Relaxed structures from a DFT study of these cases:
- an As dangling bond (backed by two Ga and one In) with added H near the interface of Al2O3 on In0.5Ga0.5As(110)
- an As dangling bond (backed by two Ga and one In) near the interface of Al2O3 on In0.5Ga0.5As(110)

They can include metastable forms and reference structures, such as a clean host or a free molecule. Learned potentials proposed many of the starting structures, and made any amorphous part.

A periodic cell (Al60As54Ga30H4In24O90, charge -1, net moment 1 μB), relaxed in r2SCAN:
262
Lattice="11.849 0 0 0 12.4576 0 0.4713 -0.3127 30.4117" pbc="T T T"
As 7.292 8.409 0.127
As 1.642 4.235 0.159
As 1.62 8.372 0.176
As 1.639 0.117 0.28
As 7.584 4.506 0.397
Ga 3.059 6.32 0.5
Ga 8.841 6.638 0.62
Ga 8.876 10.155 0.646
As 7.78 0.015 0.661
Ga 2.728 10.434 0.833
Ga 2.765 2.219 0.895
Ga 8.392 2.387 1.319
H 8.756 0.016 1.824
In 0.062 0.069 2.395
In 0.187 4.273 2.357
In 0.232 8.364 2.411
In 6.027 8.357 2.433
In 5.992 4.331 2.528
As 10.386 6.343 2.523
In 5.977 0.073 2.573
As 4.457 2.197 2.641
As 4.361 6.345 2.615
As 4.419 10.436 2.606
As 10.396 10.375 2.587
As 10.423 2.221 2.684
As 1.659 0.071 4.556
As 7.623 0.07 4.649
As 1.68 4.247 4.572
As 7.639 4.226 4.603
Ga 9.006 6.308 4.613
As 1.701 8.367 4.605
As 7.617 8.369 4.556
Ga 8.989 10.44 4.63
Ga 9.019 2.148 4.712
Ga 3.029 2.156 4.672
Ga 3.07 6.304 4.682
Ga 3.041 10.457 4.657
In 0.114 0.051 6.666
In 6.041 0.061 6.729
As 4.426 2.132 6.734
In 0.107 4.205 6.664
In 6.044 4.205 6.693
As 4.444 6.278 6.729
As 10.354 6.277 6.702
In 6.042 8.354 6.659
In 11.942 8.358 6.665
As 4.442 10.437 6.697
As 10.353 10.437 6.698
As 10.367 2.125 6.776
Ga 3.073 10.414 8.746
As 1.707 0.035 8.761
As 7.632 0.042 8.82
Ga 3.064 2.12 8.806
Ga 9.005 2.111 8.831
As 1.694 4.191 8.77
As 7.636 4.18 8.796
Ga 3.063 6.266 8.769
Ga 9.005 6.259 8.784
As 1.696 8.342 8.751
As 7.646 8.338 8.752
Ga 8.999 10.425 8.761
In 11.971 0.02 10.85
As 4.452 6.236 10.811
In 6.053 8.303 10.831
In 11.967 8.329 10.846
As 4.474 10.39 10.778
As 10.353 10.403 10.829
In 6.033 0.034 10.897
As 4.429 2.095 10.895
As 10.363 2.096 10.905
In 6.046 4.16 10.882
In 11.977 4.16 10.877
As 10.373 6.238 10.874
Ga 3.16 10.372 12.844
Ga 8.918 10.405 12.841
As 1.759 -0.037 12.914
As 1.764 4.142 12.944
Ga 3.11 6.225 12.863
Ga 9.002 6.222 12.947
As 1.755 8.309 12.899
As 7.617 8.279 12.939
As 7.587 0.038 13.007
Ga 3.115 2.054 13.005
Ga 8.982 2.08 12.969
As 7.608 4.161 13.003
In 11.859 -0.081 14.857
In 11.959 8.365 14.946
As 10.268 10.324 14.854
As 4.583 10.427 14.856
As 10.458 2.08 14.97
In 12.049 4.131 15.034
As 4.381 6.197 14.973
As 10.446 6.208 14.988
In 6.009 8.248 15.027
In 6.005 4.118 15.113
As 4.456 2.027 15.151
In 6.244 0.026 15.306
Ga 2.623 6.467 16.689
Ga 3.048 10.343 16.73
As 1.61 -0.078 16.92
Ga 8.929 10.284 16.925
Ga 2.808 2.037 17.018
As 7.924 3.863 16.972
Ga 9.034 6.044 16.996
As 7.581 8.078 17.156
As 1.412 8.511 17.15
Ga 9.59 1.805 17.284
As 1.506 4.266 17.319
As 7.823 0.007 17.444
H 4.025 10.48 17.968
H 7.168 4.018 18.276
O 3.601 6.612 18.326
O 10.342 9.97 18.276
O 10.826 2.791 18.45
O 3.413 1.425 18.894
O 9.993 5.522 18.854
O 10.474 0.453 19.055
O 4.998 4.03 19.134
Al 11.354 4.409 19.091
Al 10.998 11.317 19.206
Al 2.116 0.116 19.285
Al 3.806 5.249 19.395
Al 3.879 7.813 19.581
Al 7.054 8.415 19.606
O 5.173 8.999 19.566
Al 9.758 9.07 19.712
O 8.066 9.843 19.672
O 0.809 11.149 19.723
O 8.776 7.629 19.867
Al 11.175 1.79 19.968
Al 4.04 2.647 19.996
O 6.286 11.53 20.061
O 2.793 4.047 20.229
O 3.213 11.248 20.244
O 1.119 1.332 20.272
Al 9.017 5.995 20.252
O 2.314 8.328 20.348
Al 4.87 10.585 20.325
O 5.954 2.258 20.404
Al 6.261 3.974 20.391
O 0.726 5.661 20.41
O 7.365 5.349 20.532
O 4.538 6.462 20.519
Al 1.9 10.073 20.531
O 11.309 8.505 20.647
O 10.947 3.571 20.735
Al 6.333 0.636 20.762
O 10.088 10.702 20.76
Al 8.12 11.161 20.762
Al 0.804 7.355 20.896
O 8.063 0.484 21.117
O 6.706 7.91 21.377
Al 1.677 4.572 21.497
Al 5.954 6.279 21.602
O 10.683 1.159 21.702
O 3.562 2.105 21.678
Al 1.869 1.743 21.806
O 5.461 4.457 21.91
O 9.84 5.892 21.873
Al 11.197 9.906 21.97
O 5.254 0.368 22.074
O 1.208 9.922 22.149
O 4.993 10.147 22.094
Al 9.023 1.367 22.247
Al 10.22 4.156 22.248
O 7.779 10.434 22.384
O 1.147 3.161 22.523
Al 6.467 9.215 22.539
O 8.752 3.102 22.608
O 2.647 5.395 22.714
O 0.586 7.032 22.705
O 1.422 0.455 22.963
Al 4.836 1.921 23.009
Al 10.647 7.1 23.011
Al 11.473 0.378 23.076
O 5.218 6.548 23.17
O 10.432 8.828 23.164
Al 4.773 11.563 23.243
Al 4.348 4.979 23.346
O 11.048 11.192 23.292
O 8.957 0.392 23.724
O 11.141 4.34 23.727
Al 1.996 9.616 23.712
O 2.914 8.126 23.813
O 6.467 1.913 23.893
Al 1.982 6.569 23.914
Al 7.981 11.334 23.939
Al 7.605 3.252 24.12
O 4.29 3.368 24.051
O 3.239 10.838 24.132
O 4.094 0.685 24.154
O 6.148 8.698 24.171
O 6.287 11.648 24.177
Al 0.474 2.946 24.316
O 11.19 1.509 24.39
Al 4.545 7.6 24.401
Al 2.352 0.527 24.493
O 6.918 4.712 24.63
O 10.143 6.662 24.631
Al 10.735 9.982 24.592
O 3.618 5.973 24.91
O 0.709 9.607 24.884
O 8.885 10.217 24.94
O 2.075 2.203 24.952
Al 6.03 0.599 25.304
Al 9.497 1.235 25.265
Al 11.246 5.282 25.278
O 8.832 2.887 25.355
O 0.926 6.339 25.383
Al 3.706 2.745 25.591
O 12.097 3.791 25.871
Al 6.576 8.463 25.887
O 2.069 -0.241 26.033
O 7.749 0.438 25.988
Al 3.357 11.008 25.982
O 7.539 6.963 26.054
O 4.856 8.094 26.122
Al 9.289 6.976 26.165
O 5.038 1.766 26.338
Al 6.863 5.267 26.267
O 4.981 11.446 26.28
O 10.803 10.267 26.361
Al 3.796 5.555 26.647
O 2.993 3.941 26.745
Al 0.703 9.87 26.738
O 10.213 5.595 26.775
O 2.572 9.634 26.755
Al 9 10.055 26.77
O 10.082 1.411 26.913
O 7.155 9.774 26.901
O 5.388 5.349 27.076
Al 1.205 6.757 27.133
Al 9.014 3.018 27.181
Al 1.321 3.611 27.276
O 9.467 8.326 27.268
O 2.921 6.911 27.434
O 7.76 4.292 27.459
Al 3.768 8.515 27.501
O 12.173 8.214 27.551
Al 5.796 10.707 27.678
Al 7.979 0.324 27.777
O 0.961 1.925 27.827
Al 1.767 0.25 27.87
O 0.616 11.291 27.929
O 9.106 11.412 27.937
O 0.748 5.23 27.952
Al 4.984 1.167 28.088
O 3.436 0.453 28.196
O 6.314 -0.153 28.294
Al 11.095 1.78 28.321
O 8.025 1.996 28.295
O 10.422 3.461 28.367
Al 10.865 5.163 28.381
O 4.76 9.557 28.444
Al 10.694 8.217 28.597
Al 10.806 11.385 28.697
Al 6.918 3.333 28.821
O 5.411 2.549 29.021
O 10.517 6.59 29.346
O 10.888 0.499 29.413
O 10.608 9.755 29.458
H 4.622 6.008 29.782

A periodic cell (Al60As54Ga30H4In24O90, charge -2), relaxed in r2SCAN:
262
Lattice="11.849 0 0 0 12.4576 0 0.4713 -0.3127 30.4117" pbc="T T T"
As 1.62 4.283 0.181
As 7.306 8.419 0.161
As 1.644 8.451 0.191
As 1.638 0.146 0.289
As 7.673 12.304 0.292
As 7.606 4.466 0.439
Ga 3.036 6.374 0.518
Ga 8.79 6.609 0.637
Ga 8.84 10.202 0.675
H 8.878 0.612 0.832
Ga 2.722 2.26 0.93
Ga 2.774 10.496 0.903
Ga 8.073 2.417 1.812
In 0.054 0.106 2.402
In 0.15 4.285 2.371
In 0.209 8.405 2.396
In 6.003 8.483 2.436
In 6.245 0.334 2.463
In 5.922 4.441 2.507
As 10.378 6.372 2.529
As 4.433 2.26 2.646
As 4.335 6.468 2.635
As 10.381 10.42 2.588
As 4.527 10.657 2.607
As 10.41 2.229 2.702
As 1.657 0.101 4.565
As 7.645 4.241 4.583
As 1.679 4.291 4.577
Ga 9.001 6.327 4.612
As 1.708 8.434 4.587
As 7.62 8.394 4.555
Ga 9.012 10.446 4.644
Ga 3.085 10.517 4.613
As 7.692 0.085 4.665
Ga 3.014 2.189 4.665
Ga 3.05 6.357 4.691
Ga 9.086 2.165 4.766
In 0.125 0.076 6.673
In 6.046 0.081 6.694
As 4.434 2.158 6.728
In 6.056 4.231 6.671
In 0.126 4.253 6.673
As 4.453 6.307 6.731
As 10.366 6.318 6.704
In 0.12 8.395 6.657
In 6.053 8.385 6.652
As 4.447 10.462 6.692
As 10.37 10.46 6.719
As 10.405 2.166 6.838
Ga 3.089 10.436 8.742
As 1.724 0.056 8.768
As 7.637 0.069 8.805
Ga 3.085 2.141 8.801
As 1.716 4.216 8.78
As 7.643 4.207 8.792
Ga 3.086 6.288 8.773
Ga 9.018 6.285 8.78
As 1.715 8.362 8.754
As 7.654 8.362 8.756
Ga 9.006 10.45 8.764
Ga 9.013 2.137 8.853
In 11.983 0.038 10.847
As 4.467 6.253 10.822
In 6.066 8.321 10.832
In 11.979 8.346 10.84
As 4.487 10.408 10.781
As 10.363 10.422 10.834
In 6.049 0.052 10.886
As 4.444 2.112 10.901
As 10.373 2.114 10.928
In 6.062 4.177 10.879
In 11.99 4.177 10.875
As 10.384 6.255 10.879
Ga 3.171 10.383 12.841
Ga 8.931 10.416 12.843
As 1.769 -0.026 12.917
As 1.773 4.151 12.949
Ga 3.119 6.235 12.866
As 1.764 8.321 12.9
As 7.63 8.29 12.943
As 7.598 0.049 13.006
Ga 3.128 2.065 13.007
Ga 8.994 2.091 12.983
As 7.62 4.172 13.009
Ga 9.018 6.233 12.952
In 11.869 -0.079 14.858
In 11.974 8.372 14.95
As 10.276 10.326 14.86
As 4.596 10.431 14.853
As 10.467 2.082 14.987
In 12.059 4.132 15.038
As 4.39 6.2 14.976
As 10.459 6.212 14.998
In 6.018 8.25 15.024
In 6.017 4.122 15.115
As 4.465 2.033 15.158
In 6.253 0.031 15.301
Ga 2.632 6.461 16.691
Ga 3.069 10.349 16.731
As 1.619 -0.081 16.921
Ga 8.927 10.277 16.924
Ga 2.815 2.034 17.024
As 7.932 3.855 16.979
Ga 9.043 6.036 17.002
As 7.583 8.068 17.157
As 1.434 8.515 17.152
Ga 9.605 1.79 17.302
As 1.512 4.263 17.324
As 7.824 0 17.446
H 4.052 10.496 17.962
H 7.171 4.023 18.278
O 3.608 6.596 18.328
O 10.339 9.959 18.273
O 10.839 2.784 18.464
O 3.41 1.413 18.9
O 9.996 5.512 18.864
O 10.472 0.445 19.054
O 4.997 4.012 19.14
Al 11.359 4.403 19.114
Al 10.991 11.305 19.206
Al 2.111 0.104 19.289
Al 3.804 5.231 19.398
Al 3.878 7.796 19.585
Al 7.049 8.4 19.61
O 5.167 8.986 19.571
Al 9.755 9.054 19.706
O 8.062 9.828 19.668
O 0.804 11.136 19.717
O 8.772 7.614 19.873
Al 11.168 1.777 19.984
Al 4.037 2.63 20.007
O 6.283 11.516 20.062
O 2.79 4.032 20.234
O 3.206 11.227 20.239
O 1.112 1.317 20.278
Al 9.013 5.98 20.259
O 2.309 8.304 20.345
Al 4.866 10.572 20.335
O 5.952 2.238 20.405
Al 6.26 3.954 20.398
O 0.715 5.634 20.408
O 7.362 5.331 20.534
O 4.535 6.445 20.523
Al 1.892 10.051 20.519
O 11.311 8.489 20.627
O 10.932 3.554 20.75
Al 6.33 0.618 20.774
O 10.084 10.684 20.753
Al 8.112 11.143 20.762
Al 0.796 7.332 20.895
O 8.058 0.465 21.13
O 6.699 7.891 21.377
Al 1.673 4.55 21.504
Al 5.949 6.259 21.606
O 10.667 1.139 21.709
O 3.555 2.084 21.683
Al 1.86 1.723 21.816
O 5.457 4.438 21.912
O 9.829 5.871 21.88
Al 11.195 9.883 21.96
O 5.25 0.346 22.08
O 1.202 9.896 22.136
O 4.991 10.133 22.1
Al 9.011 1.346 22.272
Al 10.203 4.134 22.263
O 7.773 10.41 22.378
O 1.136 3.144 22.527
Al 6.46 9.194 22.543
O 8.735 3.083 22.619
O 2.646 5.375 22.713
O 0.58 7.003 22.7
O 1.4 0.432 22.96
Al 4.825 1.89 23.025
Al 10.643 7.07 23.021
Al 11.452 0.356 23.088
O 10.426 8.798 23.141
O 5.217 6.526 23.175
O 11.039 11.162 23.283
Al 4.766 11.547 23.263
Al 4.347 4.957 23.355
O 8.946 0.364 23.743
O 11.127 4.324 23.737
Al 1.994 9.586 23.698
O 2.914 8.097 23.798
O 6.46 1.886 23.907
Al 1.979 6.544 23.918
Al 7.982 11.301 23.935
O 4.06 0.658 24.139
Al 7.589 3.23 24.14
O 4.278 3.343 24.052
O 3.228 10.806 24.121
O 6.143 8.677 24.173
O 6.296 11.642 24.18
Al 0.453 2.92 24.33
O 11.171 1.487 24.397
Al 4.541 7.577 24.404
Al 2.327 0.506 24.491
O 6.896 4.69 24.644
O 10.138 6.648 24.642
Al 10.733 9.941 24.575
O 2.059 2.182 24.949
O 3.611 5.949 24.91
O 0.706 9.559 24.862
O 8.88 10.172 24.922
Al 6.062 0.572 25.345
Al 9.454 1.196 25.314
Al 11.239 5.263 25.292
O 8.811 2.864 25.369
O 0.92 6.32 25.382
Al 3.689 2.718 25.59
O 12.093 3.776 25.877
Al 6.57 8.438 25.892
O 7.764 0.419 26.047
Al 3.329 10.983 25.972
O 2.036 12.185 26.019
O 7.535 6.939 26.058
O 4.849 8.066 26.12
Al 9.284 6.957 26.182
O 4.959 11.396 26.238
O 5.023 1.742 26.326
Al 6.858 5.243 26.286
O 10.806 10.215 26.331
O 2.984 3.919 26.744
Al 3.787 5.532 26.651
O 2.56 9.598 26.737
Al 0.695 9.831 26.726
O 10.21 5.576 26.787
Al 9.002 10.029 26.752
O 10.109 1.438 26.92
O 7.15 9.76 26.89
O 5.378 5.343 27.082
Al 1.192 6.738 27.138
Al 9.012 2.997 27.202
Al 1.311 3.596 27.287
O 9.457 8.308 27.279
O 2.91 6.887 27.433
O 7.759 4.278 27.479
Al 3.756 8.49 27.498
O 12.161 8.189 27.557
Al 5.769 10.684 27.647
O 0.96 1.916 27.839
Al 1.741 0.228 27.876
Al 7.96 0.275 27.91
O 0.617 11.248 27.916
O 9.154 11.397 27.872
O 0.738 5.215 27.954
Al 4.956 1.166 28.084
O 6.242 -0.165 28.236
O 3.414 0.436 28.161
Al 11.094 1.776 28.345
O 8.024 1.983 28.31
O 10.42 3.454 28.395
Al 10.856 5.153 28.404
O 4.751 9.534 28.428
Al 10.681 8.206 28.619
Al 10.816 11.352 28.693
Al 6.931 3.314 28.864
O 5.407 2.543 29.01
O 10.929 0.463 29.397
O 10.51 6.581 29.359
O 10.611 9.741 29.47
H 4.605 6.037 29.805

A periodic cell (Al60As54Ga30H4In24O90, charge -2), relaxed in r2SCAN:
262
Lattice="11.849 0 0 0 12.4576 0 0.4713 -0.3127 30.4117" pbc="T T T"
As 1.713 4.285 0.207
As 1.678 8.405 0.181
As 7.34 8.471 0.185
As 1.708 0.182 0.288
As 7.744 0.043 0.412
Ga 9.653 2.749 0.52
As 7.651 4.378 0.476
Ga 3.124 6.361 0.531
Ga 8.767 6.591 0.629
Ga 8.865 10.304 0.653
Ga 2.76 10.477 0.842
Ga 2.886 2.278 0.884
H 8.784 0.742 1.288
In 0.142 0.132 2.414
In 0.278 4.293 2.418
In 0.227 8.401 2.377
In 6.11 0.062 2.454
In 6.066 4.337 2.543
As 10.418 6.348 2.501
In 6.053 8.387 2.454
As 4.429 6.354 2.646
As 4.469 10.483 2.607
As 10.441 10.453 2.56
As 4.563 2.187 2.654
As 10.496 2.249 2.788
As 1.73 0.095 4.577
As 7.678 0.094 4.603
As 1.77 4.269 4.614
As 7.688 4.261 4.63
Ga 9.067 6.335 4.6
As 1.732 8.399 4.577
As 7.679 8.403 4.56
Ga 9.057 10.476 4.607
Ga 3.117 2.168 4.672
Ga 9.043 2.18 4.734
Ga 3.122 6.346 4.689
Ga 3.093 10.482 4.654
In 0.143 8.384 6.647
In 0.158 0.08 6.662
In 6.093 0.075 6.684
In 0.152 4.216 6.667
In 6.091 4.236 6.702
As 4.492 6.311 6.747
As 10.407 6.298 6.704
In 6.106 8.377 6.655
As 4.493 10.45 6.7
As 10.401 10.463 6.697
As 10.402 2.145 6.801
As 4.488 2.152 6.753
As 1.733 8.362 8.749
Ga 3.116 10.431 8.742
As 1.748 0.052 8.766
As 7.669 0.058 8.802
Ga 3.109 2.135 8.81
Ga 9.047 2.127 8.846
As 1.738 4.207 8.78
As 7.678 4.199 8.811
Ga 3.103 6.287 8.774
Ga 9.052 6.275 8.782
As 7.694 8.355 8.761
Ga 9.044 10.446 8.756
In 12.007 0.033 10.848
As 4.484 6.25 10.825
In 6.089 8.315 10.827
In 12.001 8.343 10.84
As 4.507 10.402 10.782
As 10.386 10.418 10.835
In 6.07 0.044 10.878
As 4.466 2.106 10.908
As 10.397 2.108 10.926
In 6.08 4.175 10.885
In 12.013 4.17 10.877
As 10.41 6.25 10.883
Ga 3.187 10.38 12.843
Ga 8.947 10.413 12.844
As 1.783 -0.03 12.922
Ga 3.135 6.233 12.87
As 1.78 8.319 12.902
As 7.645 8.287 12.943
As 7.612 0.045 13.003
Ga 3.143 2.06 13.013
Ga 9.009 2.087 12.978
As 1.791 4.148 12.952
As 7.635 4.17 13.013
Ga 9.033 6.231 12.952
In 11.876 -0.08 14.861
As 10.283 10.325 14.868
As 4.606 10.431 14.855
As 10.474 2.08 14.983
In 12.066 4.131 15.034
As 4.399 6.201 14.983
As 10.468 6.215 15.001
In 6.028 8.25 15.024
In 11.985 8.374 14.951
In 6.019 4.12 15.111
As 4.471 2.028 15.166
In 6.265 0.03 15.299
Ga 2.632 6.458 16.694
Ga 3.081 10.355 16.737
As 1.62 -0.085 16.925
Ga 8.93 10.279 16.934
Ga 2.813 2.031 17.031
As 7.927 3.862 16.976
Ga 9.041 6.042 17
As 7.581 8.075 17.163
As 1.444 8.52 17.154
Ga 9.593 1.805 17.291
As 1.509 4.26 17.323
As 7.826 0.003 17.449
H 4.066 10.515 17.966
H 7.165 4.026 18.274
O 3.596 6.593 18.338
O 10.325 9.957 18.299
O 10.834 2.779 18.459
O 3.397 1.409 18.909
O 9.982 5.511 18.854
O 10.453 0.441 19.078
O 4.985 4.009 19.15
Al 11.345 4.402 19.11
Al 10.971 11.304 19.235
Al 2.095 0.1 19.297
Al 3.793 5.229 19.409
Al 3.856 7.795 19.596
Al 7.029 8.399 19.621
O 5.149 8.982 19.575
Al 9.733 9.052 19.73
O 8.044 9.826 19.694
O 0.786 11.133 19.733
O 8.748 7.609 19.871
Al 11.153 1.778 19.99
Al 4.021 2.627 20.016
O 6.268 11.515 20.074
O 2.772 4.029 20.233
Al 8.99 5.973 20.247
O 3.187 11.224 20.246
O 1.097 1.316 20.282
Al 4.848 10.571 20.336
O 5.935 2.232 20.418
Al 6.242 3.948 20.413
O 0.695 5.631 20.4
O 2.285 8.306 20.355
O 7.341 5.327 20.536
O 4.513 6.445 20.536
Al 1.873 10.054 20.545
O 10.91 3.551 20.742
O 11.277 8.48 20.659
Al 6.308 0.613 20.795
O 10.066 10.685 20.782
Al 8.093 11.14 20.79
Al 0.775 7.328 20.896
O 8.037 0.459 21.152
O 6.679 7.888 21.391
Al 1.649 4.545 21.499
Al 5.926 6.256 21.62
O 10.656 1.143 21.727
O 3.535 2.089 21.692
Al 1.842 1.721 21.821
O 5.433 4.436 21.92
O 9.811 5.87 21.858
Al 11.172 9.891 21.996
O 5.208 0.338 22.084
O 4.963 10.126 22.1
O 1.178 9.899 22.16
Al 8.997 1.342 22.285
Al 10.174 4.134 22.253
O 7.753 10.408 22.406
O 1.115 3.141 22.524
O 8.711 3.078 22.613
Al 6.433 9.196 22.555
O 2.619 5.374 22.706
O 0.553 7.001 22.695
O 1.384 0.433 22.968
Al 4.8 1.888 23.037
Al 10.613 7.088 22.991
Al 11.437 0.362 23.109
O 5.188 6.517 23.188
O 10.405 8.814 23.179
O 11.03 11.171 23.322
Al 4.731 11.536 23.265
Al 4.313 4.949 23.359
O 11.102 4.313 23.719
Al 1.959 9.585 23.731
O 8.939 0.362 23.758
O 2.876 8.095 23.807
O 6.434 1.875 23.899
Al 1.947 6.538 23.915
Al 7.952 11.315 23.966
Al 7.571 3.21 24.138
O 4.254 3.34 24.067
O 3.2 10.805 24.135
O 4.045 0.654 24.161
O 6.097 8.675 24.178
O 6.256 11.624 24.182
Al 0.435 2.924 24.326
O 11.161 1.482 24.428
Al 4.498 7.567 24.41
Al 2.304 0.509 24.504
O 6.889 4.675 24.637
O 10.082 6.63 24.585
Al 10.711 9.97 24.629
O 3.564 5.937 24.909
O 0.657 9.551 24.895
O 8.873 10.189 24.949
O 2.037 2.184 24.951
Al 6 0.555 25.348
Al 9.461 1.182 25.34
Al 11.208 5.271 25.261
O 8.798 2.84 25.363
O 0.883 6.33 25.371
Al 3.661 2.719 25.611
O 12.074 3.794 25.852
Al 6.521 8.417 25.891
O 7.714 0.393 26.022
O 7.491 6.928 26.04
Al 3.302 10.999 25.994
O 2.002 12.188 26.024
Al 9.24 6.964 26.118
O 4.816 8.031 26.129
O 5.01 1.756 26.344
Al 6.819 5.23 26.276
O 4.934 11.426 26.258
O 10.788 10.289 26.425
Al 3.737 5.512 26.651
O 10.209 5.647 26.745
O 2.562 9.565 26.7
Al 0.711 9.797 26.744
O 2.93 3.904 26.761
Al 8.921 10.016 26.766
O 7.09 9.74 26.88
O 10.011 1.354 27
O 5.332 5.311 27.059
Al 1.159 6.713 27.134
Al 8.956 2.986 27.18
O 9.423 8.307 27.223
Al 1.241 3.567 27.289
O 2.875 6.871 27.438
O 7.715 4.283 27.476
Al 3.732 8.471 27.503
O 12.125 8.165 27.551
Al 5.745 10.694 27.661
Al 1.687 0.235 27.922
Al 7.952 0.295 27.858
O 0.876 1.912 27.884
O 0.704 11.16 27.938
O 9.031 11.341 27.916
O 0.708 5.2 27.964
O 3.378 0.467 28.147
Al 4.938 1.171 28.101
O 10.373 3.5 28.192
O 6.238 -0.165 28.27
O 7.951 1.994 28.297
Al 10.811 5.167 28.344
O 4.714 9.541 28.426
Al 11.001 1.777 28.52
Al 10.807 11.236 28.501
Al 10.624 8.173 28.586
Al 6.895 3.327 28.88
O 5.368 2.544 29.058
O 10.977 0.261 29.315
O 10.447 6.559 29.34
O 10.559 9.704 29.425
H 4.69 6.066 29.813
